Relaxed point defects in ZrTi2O6 (P1)

Each is one defect in a periodic cell, named by the atoms that it adds and removes. Nearby atoms may have rearranged, and its site needn't be the most stable one. Unless it was free, the lattice is the bulk crystal's, which may come from another functional.

One interstitial Cl atom (ClO96Ti32Zr16, atomic moments summing to 0.9 μB), loosely relaxed in HSE06:
145
Lattice="9.4365 -5.5436 0.0237 9.449 5.5445 0.0254 0.274 0.0124 14.9991" pbc="T T T"
Zr 4.861 -0.008 0.021
Zr 9.115 0.319 0.078
O 6.717 0.837 0.617
Cl 10.612 -1.658 0.767
O 15.369 -1.612 0.839
O 4.537 1.91 0.833
O 10.555 3.834 0.828
O 11 -4.517 0.876
O 5.809 -1.75 0.861
O 10.831 1.142 0.922
O 15.63 1.127 0.925
O 8.391 2.293 1.457
O 8.259 -3.219 1.604
O 13.005 2.299 1.586
O 13.167 -0.413 1.734
O 3.698 -0.478 1.759
O 17.888 -0.412 1.751
O 8.479 -0.463 1.904
O 12.553 -2.998 1.976
Ti 14.258 -2.13 2.384
Ti 4.746 -2.145 2.461
Ti 2.445 0.645 2.509
Ti 7.175 0.724 2.529
Ti 11.849 0.698 2.485
Ti 16.614 0.692 2.504
Ti 9.548 3.426 2.451
Ti 9.323 -2.173 2.709
O 1.2 -0.501 3.222
O 15.376 -0.494 3.229
O 5.92 -0.425 3.199
O 6.07 2.36 3.228
O 10.677 -0.486 3.328
O 6.012 -3.179 3.379
O 10.774 2.363 3.364
O 10.629 -3.238 3.496
O 8.118 -4.406 4.066
O 3.742 -1.772 4.1
O 13.213 -1.79 4.132
O 3.398 1.093 4.104
O 12.851 1.118 4.085
O 8.175 1.16 4.067
O 8.468 3.793 4.071
O 8.386 -1.73 4.225
Zr 4.824 -0.06 4.931
Zr 14.259 -0.086 4.899
Zr 0.113 -0.002 4.895
Ti 7.056 -2.891 5.039
Ti 11.885 -2.826 4.985
Zr 9.566 -0.001 4.97
Ti 7.199 2.739 4.985
Ti 11.911 2.693 5.001
O 6.187 1.166 5.759
O 10.88 -4.371 5.858
O 5.94 -1.7 5.893
O 10.681 -1.685 5.914
O 15.411 -1.703 5.881
O 15.601 1.138 5.855
O 10.906 1.189 5.852
O 10.689 3.853 5.877
O 8.293 -3.166 6.632
O 13.024 -3.147 6.621
O 3.796 -0.487 6.639
O 13.242 -0.484 6.634
O 17.973 -0.48 6.636
O 8.323 2.393 6.566
O 13.04 2.393 6.629
O 8.539 -0.475 6.671
Ti 9.514 -2.022 7.493
Ti 14.189 -1.993 7.52
Zr 2.46 0.719 7.538
Zr 7.159 0.716 7.519
Ti 9.558 3.534 7.463
Ti 4.765 -2.022 7.555
Zr 11.916 0.708 7.576
Zr 16.642 0.7 7.595
O 6.06 2.426 8.299
O 6.079 -3.118 8.366
O 10.785 -3.115 8.374
O 1.025 -0.422 8.38
O 5.735 -0.407 8.385
O 10.481 -0.41 8.436
O 15.162 -0.379 8.416
O 10.792 2.426 8.362
O 8.366 3.924 9.039
O 3.642 -1.666 9.099
O 8.396 -1.656 9.115
O 13.073 -1.644 9.097
O 3.546 1.15 9.219
O 8.251 1.146 9.203
O 8.255 -4.408 9.267
O 12.979 1.157 9.259
Ti 7.146 2.829 9.856
Ti 7.182 -2.738 9.97
Ti 11.844 -2.728 9.974
Ti 4.779 -0.006 10.01
Ti 9.513 -0.006 10.031
Ti 11.841 2.776 10.004
Ti 14.258 0.042 10.064
Ti 18.96 -0.047 10.057
O 5.896 -1.621 10.731
O 15.32 -1.585 10.705
O 10.74 -4.441 10.83
O 10.59 -1.644 10.832
O 5.984 1.175 10.847
O 10.553 3.867 10.776
O 10.722 1.145 10.892
O 15.478 1.176 10.923
O 8.049 2.458 11.441
O 12.838 -3.146 11.535
O 8.13 -3.086 11.598
O 3.732 -0.394 11.57
O 8.44 -0.333 11.608
O 13.186 -0.346 11.642
O 12.832 2.398 11.572
O 17.902 -0.349 11.668
Ti 7.191 0.838 12.325
Zr 14.317 -2.085 12.414
Ti 2.425 0.763 12.358
Zr 4.854 -2.095 12.454
Ti 11.891 0.789 12.499
Ti 16.694 0.836 12.454
Zr 9.5 3.351 12.536
Zr 9.607 -2.074 12.627
O 1.28 -0.434 13.209
O 6.052 -0.38 13.193
O 15.496 -0.376 13.246
O 10.631 -0.286 13.316
O 11.029 -3.29 13.432
O 6.212 2.335 13.45
O 6.197 -3.235 13.505
O 11.018 2.372 13.461
O 8.528 1.518 13.676
O 3.703 1.025 13.833
O 8.429 -4.223 13.966
O 13.062 1.172 14.003
O 13.339 -1.669 14.197
O 3.876 -1.642 14.222
O 8.517 4.021 14.221
O 8.451 -1.483 14.272
Ti 7.336 2.761 14.95
Zr 9.736 -5.447 14.975
Ti 12.511 -3.157 14.96
Ti 7.338 -2.838 15.007
Zr 14.45 0.085 14.979
Ti 12.081 2.715 15.012

One interstitial Cl atom (ClO96Ti32Zr16, charge -1), relaxed in HSE06:
145
Lattice="9.4365 -5.5436 0.0237 9.449 5.5445 0.0254 0.274 0.0124 14.9991" pbc="T T T"
Zr 4.918 -0.005 0.021
Ti 12.361 -3.177 0.061
Zr 9.095 0.317 0.076
O 6.855 0.723 0.569
O 4.884 1.989 0.647
Cl 10.627 -1.678 0.753
O 10.538 3.824 0.83
O 10.984 -4.51 0.863
O 5.818 -1.751 0.865
O 15.398 -1.501 0.865
O 10.822 1.143 0.927
O 15.622 1.161 0.939
O 8.347 2.293 1.503
O 8.266 -3.218 1.608
O 13.002 2.316 1.585
O 3.733 -0.392 1.746
O 13.157 -0.419 1.74
O 17.885 -0.412 1.79
O 8.518 -0.47 1.936
O 12.595 -3.062 1.978
Ti 14.251 -2.19 2.312
Ti 4.752 -2.13 2.455
Ti 2.437 0.701 2.493
Ti 11.839 0.689 2.484
Ti 16.59 0.684 2.518
Ti 9.525 3.42 2.454
Ti 7.217 0.72 2.55
Ti 9.336 -2.186 2.704
O 1.204 -0.507 3.215
O 5.935 -0.427 3.199
O 6.074 2.344 3.224
O 10.695 -0.51 3.34
O 15.38 -0.491 3.254
O 6.001 -3.172 3.378
O 10.767 2.351 3.367
O 10.595 -3.283 3.534
O 8.094 -4.413 4.079
O 3.737 -1.767 4.084
O 3.384 1.089 4.139
O 8.182 1.146 4.089
O 12.846 1.116 4.085
O 8.464 3.786 4.083
O 13.203 -1.808 4.152
O 8.388 -1.746 4.226
Zr 4.822 -0.065 4.923
Zr 14.244 -0.1 4.896
Zr 0.135 0.019 4.866
Ti 7.051 -2.898 5.041
Ti 11.899 -2.836 4.982
Zr 9.577 -0.028 4.98
Ti 7.182 2.744 4.977
Ti 11.899 2.696 4.984
O 6.18 1.165 5.755
O 10.899 1.189 5.85
O 10.869 -4.378 5.891
O 5.934 -1.704 5.893
O 10.675 -1.692 5.924
O 15.405 -1.706 5.888
O 15.588 1.133 5.859
O 10.689 3.853 5.871
O 8.287 -3.169 6.636
O 13.019 -3.148 6.638
O 3.796 -0.489 6.635
O 13.234 -0.484 6.645
O 17.985 -0.474 6.623
O 8.311 2.397 6.567
O 13.032 2.399 6.623
O 8.533 -0.481 6.674
Ti 9.539 3.54 7.449
Ti 9.521 -2.032 7.494
Ti 14.179 -1.996 7.527
Zr 2.457 0.701 7.546
Zr 7.149 0.711 7.514
Ti 4.76 -2.023 7.56
Zr 11.914 0.726 7.574
Zr 16.651 0.694 7.589
O 6.055 2.424 8.293
O 6.077 -3.12 8.365
O 10.784 -3.122 8.383
O 1.02 -0.427 8.394
O 5.73 -0.414 8.38
O 10.489 -0.417 8.422
O 15.162 -0.375 8.413
O 10.784 2.432 8.36
O 8.35 3.928 9.022
O 3.627 -1.658 9.099
O 8.4 -1.662 9.115
O 13.078 -1.645 9.109
O 8.262 1.139 9.181
O 3.545 1.151 9.222
O 12.987 1.168 9.25
O 8.252 -4.412 9.269
Ti 7.139 2.831 9.852
Ti 7.182 -2.744 9.969
Ti 11.851 -2.742 9.976
Ti 4.766 -0.015 10.019
Ti 9.516 -0.008 10.012
Ti 14.257 0.058 10.047
Ti 11.803 2.792 10.014
Ti 9.527 5.488 10.051
O 5.89 -1.628 10.728
O 15.325 -1.581 10.701
O 10.744 -4.457 10.841
O 10.6 -1.651 10.823
O 6.007 1.16 10.801
O 10.527 3.862 10.795
O 10.739 1.135 10.864
O 15.477 1.181 10.917
O 8.079 2.446 11.405
O 12.85 -3.15 11.536
O 8.132 -3.084 11.598
O 3.739 -0.378 11.585
O 8.452 -0.336 11.587
O 13.177 -0.323 11.632
O 12.823 2.413 11.57
O 17.882 -0.348 11.677
Ti 7.202 0.844 12.288
Zr 14.28 -2.032 12.401
Ti 2.403 0.789 12.414
Zr 4.839 -2.078 12.455
Ti 11.877 0.814 12.495
Ti 16.685 0.848 12.461
Zr 9.617 -2.066 12.618
Zr 9.429 3.363 12.607
O 1.256 -0.433 13.229
O 6.061 -0.364 13.173
O 15.47 -0.339 13.245
O 10.624 -0.272 13.303
O 6.236 2.372 13.33
O 11.03 -3.28 13.393
O 6.198 -3.213 13.503
O 11.002 2.382 13.457
O 8.51 1.522 13.664
O 3.705 1.012 13.891
O 8.419 -4.226 13.975
O 13.05 1.183 14.002
O 13.354 -1.658 14.213
O 3.874 -1.64 14.229
O 8.461 -1.488 14.27
O 8.454 4.008 14.261
Zr 9.694 -5.479 15.001
Ti 7.348 -2.84 15.004
Zr 14.45 0.109 15
Ti 7.144 2.656 14.973
Ti 12.075 2.719 15.009

One interstitial S atom (O96STi32Zr16, charge -2), loosely relaxed in r2SCAN:
145
Lattice="9.4365 -5.5436 0.0237 9.449 5.5445 0.0254 0.274 0.0124 14.9991" pbc="T T T"
Ti 7.134 -2.879 0.033
Ti 11.783 -2.884 0.045
Zr 14.117 0.083 0.059
Ti 11.835 2.669 0.058
O 5.842 -1.756 0.773
O 6.194 1.073 0.835
O 10.927 -4.459 0.935
O 10.568 -1.719 0.863
O 15.262 -1.737 0.852
O 15.668 1.061 0.939
O 10.55 3.768 0.85
O 10.944 1.071 0.968
O 8.351 2.244 1.326
O 13.118 2.234 1.511
O 8.351 -3.276 1.566
O 13.047 -3.252 1.6
O 3.71 -0.489 1.675
O 8.439 -0.469 1.7
O 13.172 -0.482 1.825
O 17.879 -0.51 1.761
Ti 4.841 -2.122 2.41
Ti 7.21 0.76 2.369
Ti 9.574 -2.1 2.476
Ti 14.252 -2.118 2.486
Ti 2.534 0.709 2.523
Ti 16.661 0.693 2.511
Ti 9.508 3.269 2.494
Ti 11.897 0.702 2.591
O 5.965 -0.48 3.06
O 1.288 -0.494 3.185
O 6.195 2.337 3.245
O 6.108 -3.167 3.3
O 10.652 -0.454 3.307
O 15.432 -0.496 3.281
O 10.996 2.435 3.301
O 10.771 -3.201 3.385
O 8.65 1.501 3.622
O 8.16 -4.4 4.097
O 3.852 -1.748 4.071
O 8.467 -1.727 4.076
O 3.489 1.088 4.09
O 12.934 1.134 4.144
O 8.554 3.898 4.067
O 13.279 -1.808 4.181
Zr 5.034 -0.091 4.841
Zr 0.208 0.002 4.831
Ti 7.468 2.534 4.816
Ti 7.184 -2.836 4.968
Zr 14.346 -0.077 4.972
Zr 9.376 -0.031 4.982
Ti 11.976 2.736 4.982
Ti 11.876 -2.802 5.108
O 7.229 0.536 5.192
O 10.914 -4.345 5.836
O 10.851 1.192 5.77
O 15.525 1.352 5.791
O 6.011 -1.658 5.893
O 10.603 -1.645 5.885
O 10.775 3.894 5.883
S 5.514 2.078 6.009
O 15.648 -1.083 6.306
O 8.301 -3.181 6.589
O 3.86 -0.448 6.569
O 8.413 2.434 6.55
O 13.038 2.411 6.633
O 13.207 -0.457 6.672
O 18.136 -0.39 6.662
O 12.701 -2.985 6.813
O 8.626 -0.489 6.859
Zr 16.529 0.597 7.422
Ti 9.493 -2.062 7.521
Ti 4.807 -1.976 7.474
Zr 2.513 0.7 7.533
Zr 11.834 0.742 7.513
Zr 7.172 0.84 7.458
Ti 9.572 3.63 7.494
Ti 14.277 -1.868 7.597
O 6.047 -3.143 8.319
O 1.068 -0.397 8.433
O 5.789 -0.364 8.369
O 10.794 2.439 8.364
O 10.726 -3.178 8.458
O 10.547 -0.441 8.498
O 6.095 2.476 8.524
O 15.153 -0.347 8.604
O 3.659 -1.631 9.061
O 8.407 3.905 9.078
O 8.156 -4.481 9.211
O 8.41 -1.722 9.167
O 13.106 -1.631 9.23
O 3.552 1.142 9.249
O 8.265 1.116 9.222
O 12.921 1.154 9.276
Ti 7.148 -2.841 9.893
Ti 11.873 2.795 9.943
Ti 11.845 -2.763 9.966
Ti 4.848 -0.02 10.018
Ti 9.504 -0.031 10.029
Ti 7.16 2.834 9.998
Ti 14.165 0.025 10.139
Ti 18.923 0 10.062
O 5.88 -1.652 10.707
O 10.609 -1.649 10.823
O 10.599 3.913 10.762
O 15.34 -1.606 10.878
O 6.012 1.145 10.896
O 10.675 1.165 10.947
O 10.682 -4.406 10.953
O 15.351 1.209 11.035
O 8.077 -3.198 11.557
O 12.799 -3.177 11.604
O 3.749 -0.402 11.607
O 8.451 -0.426 11.637
O 8.125 2.359 11.581
O 12.771 2.4 11.59
O 13.134 -0.399 11.718
O 17.881 -0.407 11.656
Zr 4.9 -2.218 12.436
Ti 2.511 0.743 12.408
Ti 7.225 0.74 12.41
Zr 9.562 -2.194 12.504
Zr 14.256 -2.144 12.545
Ti 16.643 0.75 12.502
Ti 11.875 0.774 12.467
Zr 9.613 3.375 12.486
O 6.034 -0.491 13.215
O 1.334 -0.476 13.263
O 10.739 -0.465 13.292
O 15.457 -0.441 13.348
O 6.219 -3.304 13.533
O 10.922 -3.296 13.542
O 6.181 2.242 13.468
O 10.88 2.202 13.578
O 3.665 1.194 13.944
O 8.354 1.188 13.908
O 8.409 -4.348 13.958
O 13.09 1.198 13.962
O 3.825 -1.664 14.159
O 8.552 -1.625 14.226
O 8.533 3.94 14.163
O 13.25 -1.622 14.283
Zr 4.987 0.014 14.925
Ti 7.337 2.731 14.933
Zr 9.74 -5.508 15.018
Zr 9.711 0.132 14.984

One interstitial S atom (O96STi32Zr16), loosely relaxed in r2SCAN:
145
Lattice="9.4365 -5.5436 0.0237 9.449 5.5445 0.0254 0.274 0.0124 14.9991" pbc="T T T"
Ti 11.883 -2.769 0.179
O 5.874 -1.708 0.827
O 15.303 -1.689 0.833
O 10.604 3.845 0.838
O 10.611 -1.638 0.916
O 6.248 1.117 0.88
O 10.952 1.125 0.915
O 15.693 1.116 0.945
O 10.999 -4.44 1.009
O 8.39 -3.247 1.53
O 8.373 2.312 1.524
O 13.102 2.291 1.52
O 13.119 -3.251 1.636
O 3.776 -0.462 1.736
O 8.474 -0.431 1.737
O 13.197 -0.433 1.743
O 17.953 -0.418 1.758
Ti 4.845 -2.103 2.422
Ti 9.584 3.445 2.442
Ti 9.567 -2.091 2.477
Ti 14.315 -2.073 2.471
Ti 2.531 0.695 2.526
Ti 7.22 0.735 2.482
Ti 11.93 0.731 2.49
Ti 16.703 0.739 2.51
O 1.291 -0.494 3.236
O 6.003 -0.464 3.223
O 15.464 -0.468 3.231
O 6.122 -3.158 3.325
O 10.724 -0.461 3.259
O 6.133 2.374 3.324
O 10.836 2.354 3.345
O 10.823 -3.179 3.382
O 8.209 -4.375 4.074
O 3.807 -1.76 4.068
O 8.516 -1.726 4.087
O 13.251 -1.749 4.092
O 3.495 1.143 4.102
O 8.217 1.15 4.052
O 12.94 1.159 4.063
O 8.525 3.801 4.068
Ti 7.203 -2.787 4.948
Zr 4.892 -0.055 4.913
Zr 0.165 -0.02 4.886
Zr 9.618 -0.013 4.928
Zr 14.329 -0.041 4.887
Ti 7.247 2.71 4.937
Ti 11.946 -2.821 4.984
Ti 11.992 2.694 4.971
O 10.934 -4.368 5.827
O 6.209 1.187 5.777
O 10.97 1.17 5.82
O 15.626 1.218 5.767
O 10.741 3.843 5.849
O 6.027 -1.662 5.899
O 10.749 -1.668 5.875
O 15.489 -1.663 5.887
O 8.384 2.298 6.524
O 8.359 -3.188 6.573
O 13.096 -3.174 6.589
O 3.813 -0.501 6.597
O 8.57 -0.516 6.613
O 13.312 -0.495 6.59
O 17.983 -0.534 6.608
O 13.084 2.375 6.601
Ti 14.309 -2.033 7.429
Ti 9.607 3.445 7.356
Ti 4.805 -2.007 7.522
Ti 9.556 -2.028 7.466
Zr 7.185 0.641 7.503
Zr 2.481 0.672 7.527
Zr 11.97 0.657 7.545
Zr 16.624 0.709 7.454
O 6.06 -3.156 8.32
O 10.889 -3.075 8.275
O 6.07 2.35 8.308
O 10.82 2.357 8.323
O 10.442 5.049 8.334
O 5.758 -0.455 8.389
O 10.509 -0.435 8.409
O 15.261 -0.423 8.407
O 13.173 -1.568 9.008
O 8.321 3.672 8.97
O 8.415 -1.735 9.079
O 3.615 -1.626 9.094
O 8.16 -4.514 9.223
O 8.233 1.026 9.228
O 13.025 1.147 9.241
O 3.625 1.168 9.178
Ti 9.125 5.089 9.837
Ti 7.15 -2.8 9.933
Ti 11.946 -2.614 9.883
Ti 9.532 -0.076 10.032
Ti 14.288 -0.036 10.01
Ti 7.02 2.583 9.978
Ti 11.83 2.723 9.957
Ti 4.744 -0.088 10.057
S 10.834 -4.633 10.546
O 5.856 -1.666 10.717
O 10.49 3.728 10.744
O 10.592 -1.666 10.751
O 15.303 -1.704 10.762
O 6.03 1.119 10.888
O 10.769 1.072 10.875
O 15.446 1.131 10.923
O 8.124 2.363 11.526
O 7.987 -3.07 11.591
O 12.756 -3.104 11.596
O 13.189 -0.401 11.606
O 17.85 -0.432 11.63
O 12.812 2.395 11.567
O 3.833 -0.374 11.68
O 8.493 -0.402 11.652
O 10.246 -4.057 11.905
Ti 7.269 0.769 12.445
Ti 11.964 0.756 12.427
Zr 4.863 -2.149 12.475
Ti 16.66 0.803 12.459
Zr 9.602 -2.154 12.564
Zr 14.276 -2.146 12.558
Ti 2.512 0.847 12.629
Zr 9.561 3.362 12.576
O 1.395 -0.511 13.321
O 10.789 -0.465 13.28
O 6.098 -0.447 13.267
O 15.478 -0.422 13.266
O 10.948 2.236 13.52
O 6.269 2.3 13.478
O 6.185 -3.301 13.551
O 8.406 -4.283 13.929
O 10.941 -3.282 13.856
O 13.129 1.242 13.929
O 8.462 1.293 13.909
O 3.795 1.318 13.98
O 3.854 -1.587 14.206
O 8.555 4.006 14.244
O 8.561 -1.577 14.262
O 13.285 -1.551 14.259
Zr 9.779 -5.367 14.994
Ti 7.39 -2.838 15.014
Zr 5.053 0.071 14.982
Zr 9.741 0.117 14.99
Zr 14.467 0.148 14.99
Ti 7.388 2.745 15.012
Ti 12.114 2.725 15.012

One interstitial S atom (O96STi32Zr16, charge +2), loosely relaxed in r2SCAN:
145
Lattice="9.4365 -5.5436 0.0237 9.449 5.5445 0.0254 0.274 0.0124 14.9991" pbc="T T T"
Ti 11.81 -2.845 0.03
Ti 7.162 2.69 0.046
Ti 7.024 -2.876 0.09
Zr 9.402 0.168 0.086
Ti 11.888 2.734 0.124
O 5.82 -1.71 0.842
O 10.547 -1.705 0.825
O 15.309 -1.728 0.827
O 10.596 3.863 0.845
O 10.903 -4.429 0.899
O 6.268 1.072 0.944
O 15.663 1.068 0.935
O 10.963 1.118 0.966
O 13.06 -3.232 1.539
O 8.421 2.245 1.495
O 8.308 -3.244 1.573
O 13.076 2.326 1.605
O 17.907 -0.462 1.731
O 3.753 -0.416 1.705
O 13.212 -0.434 1.715
O 8.477 -0.453 1.824
Ti 9.54 -2.09 2.438
Ti 14.287 -2.079 2.443
Ti 2.499 0.74 2.442
Ti 4.828 -2.061 2.483
Ti 7.196 0.732 2.542
Ti 11.97 0.706 2.524
Ti 16.691 0.706 2.513
Ti 9.609 3.438 2.453
O 1.28 -0.482 3.184
O 15.439 -0.476 3.231
O 10.81 -3.169 3.344
O 5.978 -0.478 3.26
O 10.75 -0.491 3.265
O 6.125 2.366 3.326
O 6.089 -3.168 3.357
O 10.837 2.367 3.381
O 3.463 1.162 4.039
O 8.192 -4.397 4.085
O 3.786 -1.728 4.1
O 8.533 -1.745 4.126
O 13.24 -1.732 4.082
O 8.221 1.154 4.101
O 12.937 1.152 4.111
O 8.542 3.799 4.057
Ti 7.198 -2.797 4.932
Ti 11.918 -2.789 4.916
Zr 0.179 -0.045 4.851
Zr 4.853 0.003 4.915
Zr 9.626 -0.036 4.919
Zr 14.376 -0.012 4.925
Ti 7.249 2.74 4.942
Ti 11.95 2.713 4.997
O 10.892 -4.325 5.781
O 15.507 -1.652 5.831
O 6.211 1.206 5.796
O 10.933 1.204 5.837
O 15.679 1.228 5.845
O 6.046 -1.64 5.902
O 10.778 3.891 5.919
O 10.791 -1.629 5.971
O 13.093 -3.238 6.518
O 8.394 -3.102 6.629
O 3.857 -0.517 6.621
O 13.326 -0.502 6.625
O 18.029 -0.495 6.62
O 13.095 2.343 6.642
O 8.378 2.389 6.596
O 8.636 -0.44 6.684
Ti 14.271 -2.091 7.376
Zr 2.458 0.669 7.422
Ti 4.86 -2.04 7.458
Ti 9.58 -1.97 7.523
Zr 7.181 0.699 7.488
Zr 11.935 0.664 7.53
Zr 16.779 0.782 7.515
Ti 9.559 3.526 7.479
O 6.135 2.395 8.306
O 6.11 -3.139 8.37
O 10.862 -3.115 8.366
O 1.045 -0.401 8.367
O 5.809 -0.444 8.422
O 15.352 -0.395 8.376
O 10.82 2.387 8.392
O 10.505 -0.359 8.597
O 13.338 -1.81 8.946
O 3.703 -1.709 9.076
O 8.414 3.908 9.106
O 8.427 -1.582 9.162
O 3.58 1.048 9.159
O 8.305 -4.342 9.254
O 12.962 1.015 9.307
O 8.211 1.218 9.255
Ti 12.061 -3.011 9.874
Ti 7.21 -2.737 9.923
Ti 14.441 -0.078 9.887
Ti 7.113 2.848 9.889
Ti 11.882 2.826 9.938
Ti 4.867 -0.127 10.06
Ti 19.019 -0.011 10.054
Ti 9.385 0.178 10.1
S 11.79 -0.738 10.738
O 10.66 3.99 10.739
O 5.869 -1.695 10.778
O 15.229 -1.633 10.772
O 10.817 -4.443 10.853
O 5.968 1.107 10.917
O 15.448 1.094 10.931
O 10.705 -1.868 11.056
O 10.318 1.532 11.189
O 12.924 -3.226 11.545
O 8.071 -3.153 11.579
O 3.746 -0.457 11.621
O 8.449 -0.414 11.64
O 17.92 -0.385 11.636
O 12.767 2.319 11.569
O 7.876 2.473 11.608
O 12.996 -0.511 11.781
Ti 2.515 0.723 12.426
Ti 16.673 0.754 12.432
Zr 9.55 3.329 12.388
Zr 4.826 -2.23 12.517
Ti 7.187 0.752 12.452
Zr 14.369 -2.282 12.592
Ti 11.711 0.965 12.607
Zr 9.419 -2.226 12.774
O 1.321 -0.477 13.21
O 6.053 -0.523 13.242
O 15.49 -0.513 13.237
O 10.656 -0.413 13.336
O 10.965 -3.292 13.494
O 6.159 -3.383 13.558
O 6.146 2.088 13.642
O 10.878 2.311 13.645
O 8.468 -4.199 13.885
O 3.668 1.214 13.921
O 8.411 1.255 13.898
O 13.078 1.26 13.977
O 3.838 -1.599 14.212
O 13.293 -1.626 14.217
O 8.546 3.934 14.176
O 8.448 -1.533 14.359
Zr 9.727 -5.485 14.936
Zr 5.058 0.129 14.939
Zr 14.458 0.085 14.934

One interstitial S atom (O96STi32Zr16, charge +4), loosely relaxed in r2SCAN:
145
Lattice="9.4365 -5.5436 0.0237 9.449 5.5445 0.0254 0.274 0.0124 14.9991" pbc="T T T"
O 10.495 -1.768 0.826
O 15.377 -1.673 0.759
O 5.882 -1.64 0.82
O 10.554 3.864 0.824
O 10.917 -4.427 0.947
O 15.537 1.107 0.954
O 10.939 1.162 0.964
O 6.098 1.326 1.161
O 8.266 -3.359 1.479
O 13.121 -3.282 1.485
O 13.072 2.47 1.541
O 8.359 2.272 1.577
O 17.868 -0.474 1.725
O 3.777 -0.392 1.727
O 8.518 -0.506 1.791
O 13.031 -0.345 1.884
Ti 5.244 3.024 2.189
Ti 9.36 -2.265 2.39
Ti 9.479 3.555 2.411
Ti 4.952 -1.984 2.491
Ti 2.485 0.697 2.49
Ti 16.556 0.67 2.507
Ti 11.961 1.402 2.547
Ti 7.335 0.717 2.581
S 12.132 -1.361 2.655
O 15.401 -0.63 3.189
O 1.227 -0.447 3.219
O 6.095 -3.226 3.338
O 6.052 -0.515 3.261
O 11.052 -0.396 3.258
O 10.745 -3.179 3.425
O 10.816 2.504 3.425
O 6.181 2.198 3.523
O 13.06 -1.688 3.881
O 8.167 -4.434 4.031
O 8.542 -1.77 4.075
O 3.825 -1.708 4.098
O 8.325 1.098 4.116
O 3.484 1.179 4.06
O 12.995 1.231 4.122
O 8.499 3.779 4.097
Zr 4.917 0.025 4.915
Zr 14.397 -0.019 4.9
Zr 9.54 5.459 4.935
Ti 7.235 -2.838 4.999
Zr 9.665 -0.107 5.022
Ti 11.811 -3.045 5.146
Ti 7.298 2.694 5.12
Ti 12.045 2.783 5.17
O 10.996 1.164 5.829
O 15.667 1.175 5.833
O 10.903 -4.45 5.907
O 6.04 -1.684 5.901
O 10.739 -1.727 5.93
O 15.437 -1.712 5.886
O 6.281 1.152 5.879
O 10.739 3.867 5.959
O 13.286 -0.541 6.531
O 8.366 -3.201 6.584
O 13.083 -3.237 6.607
O 17.942 -0.559 6.645
O 3.847 -0.521 6.564
O 8.578 -0.526 6.625
O 8.399 2.325 6.658
O 13.112 2.354 6.68
Ti 4.883 -1.988 7.496
Ti 14.276 -2.026 7.507
Ti 9.519 -2.061 7.581
Zr 2.559 0.599 7.626
Zr 11.982 0.611 7.572
Zr 7.253 0.654 7.603
Zr 16.659 0.674 7.583
Ti 9.574 3.518 7.56
O 10.818 -3.176 8.373
O 6.089 -3.143 8.354
O 1.013 -0.421 8.384
O 5.759 -0.415 8.419
O 10.471 -0.426 8.42
O 15.186 -0.428 8.408
O 6.101 2.401 8.363
O 10.828 2.369 8.368
O 3.628 -1.576 9.035
O 13.067 -1.609 9.043
O 8.355 -1.638 9.085
O 8.389 3.898 9.124
O 8.268 -4.38 9.243
O 3.578 1.181 9.272
O 8.265 1.158 9.31
O 12.998 1.154 9.273
Ti 11.873 -2.734 9.944
Ti 11.917 2.786 9.918
Ti 7.124 -2.77 9.956
Ti 7.159 2.778 9.958
Ti 4.822 -0.023 10.059
Ti 9.552 -0.016 10.061
Ti 14.256 -0.044 10.064
Ti 18.965 -0.01 10.06
O 10.638 3.928 10.723
O 15.287 -1.662 10.777
O 5.861 -1.641 10.759
O 10.592 -1.624 10.759
O 10.705 -4.383 10.902
O 15.453 1.136 10.892
O 10.696 1.174 10.942
O 5.976 1.157 10.957
O 8.066 -3.157 11.579
O 12.766 -3.129 11.593
O 3.73 -0.393 11.611
O 8.464 -0.398 11.648
O 13.179 -0.401 11.647
O 17.909 -0.401 11.641
O 8.05 2.392 11.639
O 12.8 2.398 11.58
Ti 7.21 0.735 12.439
Ti 2.47 0.754 12.372
Ti 11.942 0.758 12.42
Ti 16.674 0.759 12.418
Zr 9.629 3.382 12.411
Zr 14.31 -2.231 12.516
Zr 4.827 -2.143 12.501
Zr 9.566 -2.148 12.489
O 1.323 -0.473 13.224
O 15.469 -0.489 13.238
O 6.037 -0.481 13.276
O 10.78 -0.48 13.279
O 10.847 -3.358 13.54
O 6.131 -3.349 13.512
O 10.875 2.228 13.528
O 6.161 2.149 13.608
O 8.313 -4.38 13.944
O 3.644 1.222 13.907
O 13.082 1.24 13.967
O 8.34 1.11 14.054
O 8.532 -1.657 14.219
O 3.811 -1.55 14.207
O 8.59 3.898 14.181
O 13.267 -1.62 14.255
Zr 9.729 -5.434 14.941
Ti 7.294 -2.851 14.944
Ti 12.053 -2.908 14.947
Zr 14.46 0.076 14.871
Ti 7.501 2.642 14.939
Ti 12.046 2.766 14.933
Zr 9.808 0.041 15.013
Zr 5.042 0.18 14.972
